Relaxed structures from a DFT study of W on Ga's site in Ga2O3 (C2/m)

They can include metastable forms and reference structures, such as a clean host or a free molecule. Learned potentials proposed many of the starting structures, and made any amorphous part.

A periodic cell (Ga67O102W, net moment 3 μB), relaxed in HSE06:
170
Lattice="-3.3507 -4.5598 -11.2842 -1.3888 -12.1593 5.641 -10.8679 6.0797 -5.6454" pbc="T T T"
Ga -13.516 1.517 -15.265
O -13.058 -4.563 -13.499
O -13.068 -1.52 -13.494
O -13.055 1.522 -13.491
Ga -10.177 -3.049 -12.952
Ga -10.182 -0.014 -12.952
O -9.185 -4.565 -12.664
O -9.191 -1.531 -12.659
Ga -13.401 -6.083 -12.341
Ga -13.402 -3.044 -12.341
Ga -13.4 0.002 -12.334
O -11.515 -6.085 -11.66
O -11.52 -3.039 -11.657
O -11.52 -0.005 -11.65
O -5.386 -4.562 -11.645
O -13.567 -7.604 -10.934
O -7.44 -6.078 -10.923
O -13.569 -4.558 -10.937
O -7.44 -3.045 -10.921
O -13.57 -1.518 -10.93
Ga -11.69 -10.653 -10.253
Ga -11.688 -4.549 -10.257
Ga -11.683 -7.601 -10.244
Ga -5.553 -6.079 -10.231
Ga -5.544 -3.042 -10.238
Ga -11.686 -1.514 -10.244
Ga -11.684 1.522 -10.24
O -9.768 -7.601 -9.901
O -3.64 -6.081 -9.911
O -9.782 -4.544 -9.937
O -9.776 -1.514 -9.919
O -9.775 1.517 -9.915
Ga -8.795 -9.14 -9.638
Ga -8.795 -6.063 -9.641
Ga -8.788 -3.033 -9.629
Ga -8.784 0 -9.626
O -12.032 -12.171 -9.085
O -12.052 -9.138 -9.112
O -5.895 -7.599 -9.069
O -12.052 -6.063 -9.114
O -5.882 -4.556 -9.081
O -12.034 -3.031 -9.089
O -5.885 -1.522 -9.081
O -12.031 0.005 -9.083
O -12.013 3.047 -9.082
O -8.328 -12.2 -7.852
O -8.317 -9.235 -7.878
O -8.319 -5.966 -7.88
O -8.329 -3 -7.856
O -8.325 0.014 -7.853
Ga -5.434 -13.682 -7.305
Ga -5.435 -10.647 -7.303
Ga -11.617 -9.148 -7.335
Ga -5.402 -7.599 -7.303
Ga -11.618 -6.051 -7.336
Ga -5.436 -4.554 -7.304
Ga -11.577 -3.027 -7.313
Ga -5.436 -1.518 -7.306
Ga -11.574 0.007 -7.308
Ga -11.571 3.042 -7.304
O -10.688 -7.599 -7.106
O -4.443 -12.165 -7.019
O -10.595 -10.648 -7.022
O -4.44 -9.13 -7.019
O -4.438 -6.068 -7.017
O -10.597 -4.551 -7.026
O -4.445 -3.035 -7.016
O -10.584 -1.51 -7.022
O -10.582 1.524 -7.018
O -10.578 4.559 -7.023
Ga -8.666 -13.705 -6.686
Ga -8.671 -10.702 -6.686
Ga -8.674 -4.498 -6.69
Ga -2.542 -3.039 -6.683
Ga -8.671 -1.495 -6.691
Ga -8.67 1.526 -6.689
W -8.667 -7.6 -6.648
O -6.772 -13.69 -6.003
O -6.762 -10.663 -5.996
O -12.918 -9.129 -6.001
O -6.689 -7.6 -5.951
O -12.918 -6.068 -6
O -6.764 -4.537 -6
O -6.776 -1.51 -6.008
O -6.778 1.52 -6.004
O -8.828 -12.181 -5.28
O -8.806 -9.209 -5.251
O -8.807 -5.99 -5.254
O -2.701 -4.557 -5.278
O -8.83 -3.018 -5.286
O -2.698 -1.517 -5.276
O -8.832 0.005 -5.285
O -8.832 3.036 -5.284
Ga -6.926 -12.168 -4.597
Ga -6.908 -9.142 -4.567
Ga -13.061 -7.598 -4.604
Ga -6.91 -6.059 -4.569
Ga -6.93 -3.032 -4.603
Ga -6.94 0 -4.599
Ga -6.946 3.033 -4.598
O -5.02 -15.201 -4.269
O -5.014 -12.166 -4.265
O -5.007 -9.129 -4.25
O -11.133 -7.598 -4.305
O -5.01 -6.074 -4.252
O -11.162 -4.552 -4.275
O -5.02 -3.034 -4.266
O -11.159 -1.517 -4.278
O -5.029 -0.001 -4.268
O -11.161 1.522 -4.273
Ga -4.028 -13.686 -3.977
Ga -4.021 -10.65 -3.974
Ga -10.172 -9.13 -3.977
Ga -4.029 -7.6 -3.975
Ga -10.173 -6.066 -3.978
Ga -4.03 -4.551 -3.972
Ga -10.172 -3.035 -3.987
Ga -4.035 -1.515 -3.976
Ga -10.174 0.002 -3.986
Ga -10.17 3.039 -3.985
O -7.263 -10.657 -3.425
O -7.285 -7.6 -3.435
O -7.265 -4.542 -3.43
O -7.28 -1.519 -3.444
O -7.288 1.514 -3.44
O -3.573 -13.68 -2.2
O -3.575 -10.643 -2.197
O -9.716 -9.117 -2.207
O -3.578 -7.599 -2.199
O -9.713 -6.08 -2.208
O -3.575 -4.555 -2.198
O -9.711 -3.042 -2.215
O -3.575 -1.523 -2.203
O -3.58 1.506 -2.205
Ga -6.819 -10.642 -1.65
Ga -6.826 -7.598 -1.66
Ga -6.818 -4.554 -1.656
Ga -6.824 -1.522 -1.671
O -5.833 -12.162 -1.365
O -5.836 -9.117 -1.372
O -5.834 -6.079 -1.377
O -11.964 -4.562 -1.378
O -5.832 -3.036 -1.365
Ga -10.058 -7.599 -1.051
Ga -10.053 -4.558 -1.052
Ga -3.929 -12.161 -1.038
Ga -3.926 -9.118 -1.043
Ga -3.924 -6.079 -1.045
Ga -3.922 -3.039 -1.042
Ga -3.923 -0.008 -1.045
O -2.042 -9.113 -0.361
O -8.171 -7.605 -0.369
O -2.041 -6.076 -0.36
O -8.165 -4.56 -0.371
O -2.038 -3.038 -0.354
O -10.224 -6.09 0.35
O -4.094 -10.634 0.367
O -4.093 -7.598 0.366
O -4.092 -4.56 0.362
Ga -2.206 -10.636 1.048
Ga -2.204 -7.6 1.047
Ga -2.206 -4.561 1.053
O -6.425 -9.127 1.369
O -6.433 -6.098 1.351
Ga -5.433 -10.641 1.664
Ga -5.437 -7.609 1.659
O -2.531 -12.162 2.204
O -2.544 -9.12 2.206
O -2.535 -6.083 2.205
Ga -2.086 -12.16 3.981

A periodic cell (Ga67O102W, charge +1, net moment 2 μB), relaxed in HSE06:
170
Lattice="-3.3507 -4.5598 -11.2842 -1.3888 -12.1593 5.641 -10.8679 6.0797 -5.6454" pbc="T T T"
Ga -13.521 1.517 -15.264
O -13.059 -4.561 -13.495
O -13.07 -1.517 -13.493
O -13.054 1.526 -13.491
Ga -10.173 -3.044 -12.949
Ga -10.174 -0.009 -12.948
O -9.185 -4.564 -12.662
O -9.183 -1.525 -12.658
Ga -13.403 -6.08 -12.339
Ga -13.395 -3.041 -12.339
Ga -13.392 0.005 -12.335
O -11.513 -6.084 -11.653
O -11.516 -3.037 -11.654
O -5.387 -4.565 -11.647
O -11.513 0.003 -11.65
O -13.569 -7.604 -10.927
O -7.439 -6.081 -10.935
O -13.566 -4.559 -10.933
O -7.438 -3.046 -10.927
O -13.565 -1.516 -10.93
Ga -11.686 -7.594 -10.253
Ga -11.686 -4.544 -10.256
Ga -11.683 -10.643 -10.243
Ga -5.552 -6.081 -10.243
Ga -5.55 -3.049 -10.237
Ga -11.683 -1.514 -10.241
Ga -11.687 1.519 -10.233
O -9.769 -7.593 -9.888
O -3.643 -6.083 -9.908
O -9.779 -4.539 -9.929
O -9.774 -1.513 -9.916
O -9.773 1.514 -9.917
Ga -8.79 -9.125 -9.681
Ga -8.791 -6.054 -9.666
Ga -8.782 -3.027 -9.635
Ga -8.786 -0.002 -9.615
O -12.017 -12.159 -9.082
O -12.017 -9.115 -9.087
O -5.91 -7.603 -9.078
O -12.036 -6.069 -9.104
O -5.899 -4.567 -9.08
O -12.032 -3.032 -9.086
O -5.893 -1.531 -9.079
O -12.028 0.004 -9.08
O -12.012 3.044 -9.079
O -8.367 -9.145 -7.855
O -8.349 -6.007 -7.88
O -8.32 -3.006 -7.86
O -8.326 -12.183 -7.849
O -8.318 0.015 -7.847
Ga -5.435 -13.682 -7.305
Ga -5.431 -10.647 -7.306
Ga -11.618 -9.144 -7.312
Ga -5.377 -7.597 -7.33
Ga -11.623 -6.03 -7.334
Ga -5.443 -4.56 -7.306
Ga -11.576 -3.018 -7.312
Ga -5.442 -1.523 -7.304
Ga -11.566 0.01 -7.306
Ga -11.562 3.045 -7.302
O -4.446 -12.163 -7.016
O -10.58 -10.634 -7.019
O -4.441 -9.128 -7.011
O -10.63 -7.578 -7.041
O -4.44 -6.069 -7.01
O -10.591 -4.545 -7.026
O -4.457 -3.043 -7.011
O -10.577 -1.508 -7.018
O -10.573 1.527 -7.016
O -10.57 4.563 -7.023
Ga -8.661 -13.711 -6.692
Ga -8.677 -10.727 -6.655
W -8.681 -7.625 -6.671
Ga -8.677 -4.491 -6.704
Ga -2.549 -3.039 -6.685
Ga -8.668 -1.494 -6.69
Ga -8.664 1.527 -6.682
O -6.775 -13.684 -6.005
O -6.779 -10.642 -6.009
O -12.914 -9.118 -5.999
O -6.757 -7.621 -6.03
O -12.912 -6.079 -6.006
O -6.787 -4.577 -6.001
O -6.781 -1.521 -6.004
O -6.777 1.521 -5.999
O -8.828 -12.178 -5.273
O -8.823 -9.186 -5.262
O -8.844 -6.074 -5.297
O -2.699 -4.556 -5.28
O -8.833 -3.036 -5.286
O -2.703 -1.521 -5.278
O -8.83 0.005 -5.281
O -8.826 3.044 -5.281
Ga -6.928 -12.182 -4.59
Ga -6.906 -9.162 -4.56
Ga -13.074 -7.599 -4.595
Ga -6.908 -6.044 -4.562
Ga -6.943 -3.025 -4.598
Ga -6.943 0.005 -4.592
Ga -6.938 3.039 -4.594
O -5.029 -15.204 -4.269
O -5.022 -12.164 -4.27
O -5.013 -9.127 -4.269
O -11.14 -7.605 -4.302
O -5.018 -6.083 -4.273
O -11.155 -4.557 -4.282
O -5.035 -3.045 -4.269
O -11.162 -1.516 -4.273
O -5.034 -0.002 -4.272
O -11.159 1.523 -4.268
Ga -4.039 -13.687 -3.978
Ga -4.024 -10.65 -3.978
Ga -10.186 -9.133 -3.957
Ga -4.025 -7.604 -3.98
Ga -10.191 -6.075 -3.96
Ga -4.033 -4.556 -3.983
Ga -10.175 -3.034 -3.981
Ga -4.048 -1.522 -3.986
Ga -10.171 0.002 -3.982
Ga -10.165 3.04 -3.985
O -7.273 -7.596 -3.464
O -7.274 -10.661 -3.429
O -7.293 -4.549 -3.435
O -7.288 -1.518 -3.44
O -7.285 1.522 -3.437
O -3.58 -13.683 -2.203
O -3.576 -10.646 -2.202
O -9.701 -9.114 -2.2
O -3.582 -7.603 -2.206
O -9.702 -6.078 -2.204
O -3.581 -4.563 -2.209
O -9.71 -3.042 -2.21
O -3.579 -1.526 -2.215
O -3.576 1.506 -2.212
Ga -6.829 -7.599 -1.671
Ga -6.827 -4.555 -1.659
Ga -6.825 -1.52 -1.669
Ga -6.824 -10.646 -1.649
O -5.839 -12.166 -1.371
O -5.84 -9.119 -1.389
O -5.84 -6.079 -1.385
O -11.963 -4.561 -1.379
O -5.837 -3.04 -1.366
Ga -3.923 -6.085 -1.056
Ga -3.919 -3.04 -1.062
Ga -3.922 -0.009 -1.057
Ga -3.935 -12.164 -1.043
Ga -3.927 -9.123 -1.048
Ga -10.052 -7.596 -1.038
Ga -10.056 -4.556 -1.045
O -2.042 -9.116 -0.362
O -8.162 -7.596 -0.367
O -2.039 -6.076 -0.361
O -8.162 -4.558 -0.359
O -2.037 -3.04 -0.361
O -4.086 -4.559 0.35
O -4.092 -10.64 0.36
O -4.092 -7.597 0.359
O -10.217 -6.08 0.361
Ga -2.207 -10.633 1.047
Ga -2.206 -7.597 1.047
Ga -2.196 -4.562 1.039
O -6.417 -9.124 1.366
O -6.418 -6.085 1.375
Ga -5.432 -10.645 1.657
Ga -5.428 -7.609 1.657
O -2.527 -12.159 2.202
O -2.544 -9.117 2.205
O -2.556 -6.073 2.208
Ga -2.085 -12.159 3.982

A periodic cell (Ga67O102W, charge +3), relaxed in HSE06:
170
Lattice="-3.3507 -4.5598 -11.2842 -1.3888 -12.1593 5.641 -10.8679 6.0797 -5.6454" pbc="T T T"
Ga -13.527 1.515 -15.267
O -13.06 -4.561 -13.483
O -13.077 -1.518 -13.492
O -13.047 1.527 -13.498
Ga -10.163 -3.043 -12.938
Ga -10.154 -0.012 -12.949
O -9.164 -1.524 -12.651
O -9.183 -4.568 -12.634
Ga -13.422 -6.068 -12.325
Ga -13.379 -3.041 -12.334
Ga -13.371 0.008 -12.341
O -5.392 -4.575 -11.65
O -11.491 0.01 -11.655
O -11.515 -6.08 -11.627
O -11.503 -3.042 -11.639
O -7.43 -6.099 -10.965
O -13.588 -7.598 -10.913
O -13.563 -4.568 -10.918
O -7.437 -3.056 -10.929
O -13.55 -1.518 -10.931
Ga -11.721 -7.595 -10.256
Ga -5.54 -6.091 -10.27
Ga -11.687 -10.647 -10.249
Ga -11.688 -4.55 -10.241
Ga -5.566 -3.075 -10.23
Ga -11.67 -1.522 -10.234
Ga -11.68 1.515 -10.236
O -9.791 -7.6 -9.905
O -3.645 -6.087 -9.906
O -9.767 -4.546 -9.872
O -9.759 -1.518 -9.906
O -9.748 1.53 -9.948
Ga -8.818 -9.129 -9.797
Ga -8.818 -6.072 -9.792
Ga -8.762 -3.025 -9.622
Ga -8.796 0.003 -9.597
O -12.004 -12.15 -9.078
O -11.993 -9.113 -9.078
O -5.922 -7.609 -9.104
O -12.001 -6.086 -9.072
O -5.943 -4.601 -9.078
O -12.011 -3.045 -9.072
O -5.921 -1.562 -9.06
O -12 0 -9.083
O -12.005 3.036 -9.087
O -8.308 -12.19 -7.855
O -8.393 -8.995 -7.9
O -8.396 -6.202 -7.894
O -8.315 -3.015 -7.837
O -8.305 0.027 -7.84
Ga -5.305 -7.601 -7.397
Ga -5.447 -13.674 -7.303
Ga -5.45 -10.634 -7.32
Ga -11.622 -9.167 -7.311
Ga -11.627 -6.034 -7.306
Ga -5.455 -4.574 -7.315
Ga -11.558 -3.026 -7.301
Ga -5.454 -1.539 -7.286
Ga -11.552 0.007 -7.305
Ga -11.552 3.045 -7.31
O -4.474 -12.146 -7.002
O -10.529 -10.624 -7.029
O -4.438 -9.135 -7
O -10.544 -7.599 -6.999
O -4.434 -6.067 -7.003
O -10.544 -4.573 -7.02
O -4.474 -3.064 -7.002
O -10.563 -1.515 -7.007
O -10.56 1.528 -7.025
O -10.564 4.567 -7.031
Ga -8.651 -13.743 -6.703
W -8.64 -7.602 -6.738
Ga -2.554 -3.044 -6.697
Ga -8.663 -1.462 -6.682
Ga -8.66 1.542 -6.675
Ga -8.682 -10.805 -6.632
Ga -8.697 -4.402 -6.616
O -6.813 -7.593 -6.16
O -6.789 -13.675 -5.997
O -6.848 -10.545 -6.042
O -12.903 -9.112 -6.009
O -12.912 -6.091 -6.007
O -6.848 -4.647 -6.034
O -6.794 -1.536 -5.986
O -6.781 1.526 -5.992
O -8.826 -12.166 -5.252
O -8.863 -8.996 -5.308
O -8.867 -6.184 -5.312
O -2.686 -4.557 -5.292
O -2.712 -1.529 -5.289
O -8.83 0.011 -5.272
O -8.818 3.053 -5.284
O -8.84 -3.031 -5.241
Ga -13.104 -7.597 -4.588
Ga -6.952 -2.988 -4.556
Ga -6.952 0.024 -4.576
Ga -6.931 3.044 -4.589
Ga -6.952 -12.225 -4.548
Ga -6.892 -9.19 -4.525
Ga -6.894 -6.02 -4.534
O -5.053 -15.215 -4.266
O -5.056 -12.16 -4.277
O -5.017 -9.129 -4.3
O -11.174 -7.591 -4.309
O -5.018 -6.087 -4.302
O -11.153 -4.551 -4.299
O -5.052 -3.057 -4.28
O -11.173 -1.504 -4.262
O -5.044 -0.005 -4.276
O -11.16 1.526 -4.265
Ga -4.074 -13.69 -3.98
Ga -4.034 -10.658 -3.983
Ga -4.019 -7.609 -3.997
Ga -4.028 -4.56 -4.008
Ga -4.063 -1.528 -4.004
Ga -10.171 0.007 -3.972
Ga -10.156 3.04 -3.99
Ga -10.223 -9.102 -3.94
Ga -10.228 -6.075 -3.941
Ga -10.203 -3.021 -3.946
O -7.244 -7.602 -3.502
O -7.31 -10.667 -3.435
O -7.313 -4.541 -3.439
O -7.3 -1.497 -3.419
O -7.282 1.536 -3.423
O -3.598 -13.687 -2.21
O -3.582 -10.657 -2.212
O -9.684 -9.1 -2.209
O -3.585 -7.615 -2.224
O -9.693 -6.071 -2.206
O -3.578 -4.577 -2.238
O -9.721 -3.032 -2.186
O -3.578 -1.533 -2.239
O -3.568 1.494 -2.226
Ga -6.828 -7.602 -1.677
Ga -6.84 -4.552 -1.659
Ga -6.835 -1.516 -1.653
Ga -6.837 -10.652 -1.644
O -5.855 -12.175 -1.383
O -5.844 -9.126 -1.418
O -5.846 -6.075 -1.401
O -11.971 -4.554 -1.382
O -5.841 -3.041 -1.367
Ga -3.947 -12.168 -1.053
Ga -3.925 -9.132 -1.062
Ga -3.916 -6.098 -1.087
Ga -3.906 -3.053 -1.109
Ga -3.914 -0.02 -1.084
Ga -10.051 -7.589 -1.033
Ga -10.069 -4.553 -1.036
O -2.033 -9.131 -0.368
O -8.158 -7.588 -0.372
O -2.036 -6.08 -0.372
O -8.167 -4.556 -0.351
O -2.035 -3.046 -0.38
O -4.094 -10.647 0.345
O -4.088 -7.602 0.339
O -4.081 -4.561 0.312
O -10.219 -6.072 0.362
Ga -2.211 -7.593 1.042
Ga -2.187 -4.569 1.011
Ga -2.219 -10.627 1.05
O -6.41 -9.126 1.36
O -6.412 -6.096 1.391
Ga -5.433 -10.653 1.643
Ga -5.411 -7.622 1.645
O -2.536 -12.152 2.2
O -2.548 -9.111 2.203
O -2.587 -6.059 2.199
Ga -2.087 -12.156 3.979

A periodic cell (Ga67O102W, charge +2, net moment 1 μB), relaxed in HSE06:
170
Lattice="-3.3507 -4.5598 -11.2842 -1.3888 -12.1593 5.641 -10.8679 6.0797 -5.6454" pbc="T T T"
Ga -13.523 1.517 -15.267
O -13.063 -4.561 -13.489
O -13.076 -1.518 -13.494
O -13.05 1.527 -13.495
Ga -10.173 -0.019 -12.955
Ga -10.17 -3.046 -12.947
O -9.185 -4.566 -12.651
O -9.177 -1.528 -12.66
Ga -13.412 -6.075 -12.331
Ga -13.386 -3.042 -12.336
Ga -13.383 0.006 -12.338
O -11.507 0.002 -11.653
O -11.513 -6.083 -11.638
O -5.389 -4.569 -11.649
O -11.51 -3.042 -11.647
O -13.576 -7.6 -10.919
O -7.433 -6.088 -10.95
O -13.563 -4.566 -10.922
O -7.438 -3.05 -10.93
O -13.562 -1.52 -10.931
Ga -11.682 -10.646 -10.251
Ga -11.693 -7.597 -10.258
Ga -5.544 -6.083 -10.263
Ga -11.682 -4.551 -10.247
Ga -5.56 -3.061 -10.235
Ga -11.677 -1.52 -10.239
Ga -11.683 1.515 -10.235
O -9.771 -7.601 -9.882
O -3.644 -6.084 -9.908
O -9.768 -4.549 -9.9
O -9.767 -1.517 -9.915
O -9.762 1.521 -9.933
Ga -8.791 -9.133 -9.714
Ga -8.791 -6.068 -9.715
Ga -8.773 -3.028 -9.63
Ga -8.786 -0.001 -9.616
O -12.015 -12.158 -9.088
O -12.001 -9.111 -9.083
O -5.923 -7.605 -9.1
O -12.005 -6.088 -9.08
O -5.922 -4.585 -9.078
O -12.022 -3.041 -9.082
O -5.909 -1.543 -9.075
O -12.017 0 -9.083
O -12.006 3.04 -9.086
O -8.319 -12.182 -7.858
O -8.391 -9.114 -7.867
O -8.393 -6.084 -7.866
O -8.32 -3.018 -7.849
O -8.316 0.016 -7.849
Ga -5.337 -7.601 -7.379
Ga -5.441 -13.678 -7.306
Ga -5.44 -10.642 -7.312
Ga -11.625 -9.171 -7.316
Ga -11.627 -6.03 -7.313
Ga -5.445 -4.563 -7.31
Ga -11.573 -3.022 -7.308
Ga -5.45 -1.529 -7.301
Ga -11.56 0.008 -7.308
Ga -11.557 3.045 -7.309
O -4.459 -12.156 -7.01
O -10.572 -10.642 -7.028
O -4.442 -9.13 -7.003
O -10.557 -7.6 -6.992
O -4.44 -6.07 -7.007
O -10.579 -4.557 -7.022
O -4.463 -3.049 -7.01
O -10.574 -1.513 -7.015
O -10.569 1.526 -7.022
O -10.567 4.565 -7.03
Ga -8.659 -13.717 -6.7
Ga -8.68 -10.74 -6.666
W -8.664 -7.599 -6.703
Ga -8.689 -4.46 -6.662
Ga -2.552 -3.039 -6.691
Ga -8.668 -1.484 -6.689
Ga -8.664 1.53 -6.684
O -6.819 -7.597 -6.138
O -6.782 -13.68 -6.005
O -6.8 -10.603 -6.013
O -12.906 -9.11 -6.006
O -12.91 -6.091 -6.006
O -6.804 -4.598 -6.01
O -6.788 -1.526 -6
O -6.782 1.522 -5.998
O -8.829 -12.167 -5.277
O -8.851 -9.119 -5.31
O -8.855 -6.08 -5.309
O -2.693 -4.556 -5.287
O -8.837 -3.033 -5.27
O -2.707 -1.525 -5.284
O -8.833 0.006 -5.28
O -8.824 3.048 -5.288
Ga -6.943 -12.202 -4.584
Ga -13.087 -7.597 -4.59
Ga -6.947 -3.005 -4.586
Ga -6.95 0.012 -4.587
Ga -6.937 3.039 -4.597
Ga -6.91 -9.195 -4.54
Ga -6.912 -6.013 -4.543
O -5.042 -15.209 -4.268
O -5.041 -12.162 -4.272
O -5.025 -9.127 -4.29
O -11.149 -7.594 -4.31
O -5.027 -6.086 -4.295
O -11.159 -4.549 -4.287
O -5.043 -3.049 -4.275
O -11.169 -1.509 -4.268
O -5.04 -0.004 -4.276
O -11.162 1.526 -4.267
Ga -4.056 -13.687 -3.981
Ga -4.034 -10.653 -3.982
Ga -10.201 -9.119 -3.955
Ga -4.029 -7.606 -3.992
Ga -10.206 -6.067 -3.953
Ga -4.034 -4.559 -3.998
Ga -10.186 -3.025 -3.967
Ga -4.056 -1.524 -3.995
Ga -10.172 0.005 -3.979
Ga -10.159 3.04 -3.991
O -7.265 -7.603 -3.506
O -7.305 -10.671 -3.428
O -7.306 -4.536 -3.43
O -7.294 -1.509 -3.432
O -7.288 1.527 -3.433
O -3.587 -13.683 -2.208
O -3.579 -10.651 -2.209
O -9.692 -9.109 -2.21
O -3.587 -7.609 -2.219
O -9.696 -6.073 -2.207
O -3.584 -4.57 -2.226
O -9.716 -3.036 -2.199
O -3.579 -1.528 -2.226
O -3.574 1.504 -2.219
Ga -6.835 -7.603 -1.689
Ga -6.83 -4.552 -1.654
Ga -6.83 -1.518 -1.663
Ga -6.833 -10.651 -1.646
O -5.848 -12.17 -1.378
O -5.846 -9.122 -1.415
O -5.847 -6.082 -1.408
O -11.966 -4.557 -1.381
O -5.839 -3.038 -1.362
Ga -3.929 -9.126 -1.057
Ga -3.924 -6.092 -1.072
Ga -3.915 -3.047 -1.085
Ga -3.92 -0.011 -1.071
Ga -3.943 -12.166 -1.049
Ga -10.052 -7.593 -1.04
Ga -10.062 -4.553 -1.041
O -2.042 -9.123 -0.366
O -8.161 -7.594 -0.379
O -2.039 -6.079 -0.369
O -8.164 -4.555 -0.354
O -2.036 -3.043 -0.375
O -4.093 -7.6 0.345
O -4.086 -4.564 0.329
O -4.094 -10.645 0.351
O -10.216 -6.075 0.36
Ga -2.21 -7.594 1.043
Ga -2.194 -4.568 1.018
Ga -2.215 -10.627 1.05
O -6.416 -9.127 1.356
O -6.415 -6.092 1.369
Ga -5.424 -7.616 1.647
Ga -5.434 -10.649 1.651
O -2.531 -12.155 2.2
O -2.55 -9.112 2.203
O -2.57 -6.066 2.203
Ga -2.085 -12.157 3.98

A periodic cell (Ga67O102W, charge +2, net moment 1 μB), relaxed in HSE06:
170
Lattice="-3.3507 -4.5598 -11.2842 -1.3888 -12.1593 5.641 -10.8679 6.0797 -5.6454" pbc="T T T"
Ga -13.521 1.517 -15.264
O -13.06 -4.56 -13.486
O -13.074 -1.518 -13.491
O -13.048 1.528 -13.492
Ga -10.17 -0.018 -12.952
Ga -10.168 -3.045 -12.945
O -9.175 -1.527 -12.657
O -9.183 -4.565 -12.648
Ga -13.41 -6.075 -12.329
Ga -13.384 -3.041 -12.333
Ga -13.381 0.006 -12.335
O -11.505 0.003 -11.65
O -11.51 -6.082 -11.635
O -5.387 -4.568 -11.646
O -11.508 -3.041 -11.645
O -13.574 -7.599 -10.916
O -7.43 -6.087 -10.947
O -13.561 -4.565 -10.919
O -7.436 -3.049 -10.927
O -13.56 -1.519 -10.928
Ga -11.691 -7.596 -10.256
Ga -5.542 -6.083 -10.26
Ga -11.679 -10.646 -10.248
Ga -11.68 -4.551 -10.244
Ga -5.558 -3.06 -10.232
Ga -11.675 -1.52 -10.236
Ga -11.681 1.515 -10.232
O -9.769 -7.6 -9.879
O -3.641 -6.084 -9.905
O -9.766 -4.549 -9.897
O -9.765 -1.517 -9.912
O -9.76 1.522 -9.93
Ga -8.789 -9.132 -9.711
Ga -8.789 -6.067 -9.712
Ga -8.771 -3.028 -9.627
Ga -8.784 0 -9.613
O -12.013 -12.157 -9.085
O -11.999 -9.11 -9.081
O -5.921 -7.604 -9.097
O -12.003 -6.088 -9.078
O -5.92 -4.584 -9.075
O -12.02 -3.04 -9.079
O -5.907 -1.543 -9.072
O -12.014 0.001 -9.08
O -12.004 3.041 -9.083
O -8.317 -12.182 -7.855
O -8.389 -9.114 -7.864
O -8.391 -6.084 -7.863
O -8.318 -3.017 -7.846
O -8.314 0.017 -7.846
Ga -5.335 -7.6 -7.376
Ga -5.438 -13.678 -7.303
Ga -5.437 -10.642 -7.309
Ga -11.623 -9.171 -7.313
Ga -11.625 -6.029 -7.31
Ga -5.443 -4.562 -7.307
Ga -11.571 -3.021 -7.305
Ga -5.448 -1.529 -7.298
Ga -11.558 0.008 -7.305
Ga -11.554 3.045 -7.306
O -4.457 -12.155 -7.007
O -10.57 -10.641 -7.025
O -4.44 -9.129 -7.001
O -10.555 -7.599 -6.989
O -4.438 -6.07 -7.004
O -10.577 -4.556 -7.02
O -4.461 -3.048 -7.008
O -10.572 -1.513 -7.012
O -10.567 1.527 -7.019
O -10.565 4.566 -7.027
Ga -8.657 -13.716 -6.697
Ga -8.678 -10.74 -6.663
W -8.663 -7.599 -6.7
Ga -8.686 -4.459 -6.659
Ga -2.55 -3.038 -6.688
Ga -8.666 -1.484 -6.687
Ga -8.661 1.531 -6.681
O -6.817 -7.596 -6.135
O -6.78 -13.679 -6.002
O -6.798 -10.602 -6.01
O -12.904 -9.109 -6.003
O -12.908 -6.09 -6.003
O -6.802 -4.598 -6.008
O -6.786 -1.525 -5.997
O -6.78 1.522 -5.995
O -8.827 -12.166 -5.274
O -8.849 -9.118 -5.308
O -8.853 -6.079 -5.306
O -2.691 -4.555 -5.284
O -8.835 -3.032 -5.267
O -2.705 -1.524 -5.281
O -8.83 0.007 -5.277
O -8.822 3.048 -5.285
Ga -6.941 -12.201 -4.581
Ga -13.085 -7.597 -4.587
Ga -6.945 -3.004 -4.583
Ga -6.948 0.013 -4.584
Ga -6.935 3.039 -4.594
Ga -6.908 -9.195 -4.537
Ga -6.91 -6.012 -4.54
O -5.04 -15.208 -4.265
O -5.039 -12.161 -4.269
O -5.023 -9.126 -4.287
O -11.147 -7.594 -4.307
O -5.024 -6.085 -4.292
O -11.157 -4.549 -4.284
O -5.041 -3.049 -4.272
O -11.167 -1.508 -4.266
O -5.038 -0.003 -4.273
O -11.16 1.526 -4.264
Ga -4.054 -13.686 -3.978
Ga -4.031 -10.652 -3.98
Ga -10.199 -9.118 -3.952
Ga -4.027 -7.606 -3.989
Ga -4.032 -4.559 -3.995
Ga -10.184 -3.024 -3.964
Ga -4.053 -1.523 -3.992
Ga -10.17 0.006 -3.976
Ga -10.157 3.04 -3.988
Ga -10.204 -6.066 -3.95
O -7.263 -7.602 -3.503
O -7.303 -10.67 -3.426
O -7.304 -4.535 -3.427
O -7.292 -1.508 -3.429
O -7.286 1.528 -3.431
O -3.585 -13.683 -2.205
O -3.577 -10.65 -2.206
O -9.69 -9.108 -2.207
O -3.584 -7.609 -2.216
O -9.693 -6.073 -2.204
O -3.582 -4.57 -2.223
O -9.713 -3.035 -2.196
O -3.577 -1.527 -2.223
O -3.571 1.504 -2.216
Ga -6.833 -7.602 -1.686
Ga -6.828 -4.551 -1.651
Ga -6.827 -1.518 -1.66
Ga -6.831 -10.651 -1.643
O -5.846 -12.17 -1.375
O -5.843 -9.122 -1.412
O -5.845 -6.081 -1.405
O -11.964 -4.557 -1.378
O -5.837 -3.038 -1.36
Ga -3.927 -9.126 -1.054
Ga -3.922 -6.091 -1.069
Ga -3.912 -3.046 -1.082
Ga -3.918 -0.01 -1.068
Ga -3.941 -12.166 -1.046
Ga -10.05 -7.593 -1.037
Ga -10.06 -4.552 -1.038
O -2.04 -9.122 -0.363
O -8.159 -7.593 -0.376
O -2.037 -6.078 -0.366
O -8.162 -4.555 -0.351
O -2.034 -3.043 -0.372
O -4.091 -7.6 0.347
O -4.084 -4.563 0.332
O -4.092 -10.645 0.354
O -10.214 -6.074 0.363
Ga -2.208 -7.593 1.046
Ga -2.192 -4.567 1.021
Ga -2.213 -10.626 1.053
O -6.413 -9.127 1.359
O -6.413 -6.091 1.372
Ga -5.422 -7.615 1.65
Ga -5.432 -10.648 1.653
O -2.529 -12.154 2.203
O -2.548 -9.112 2.206
O -2.568 -6.065 2.206
Ga -2.083 -12.156 3.983
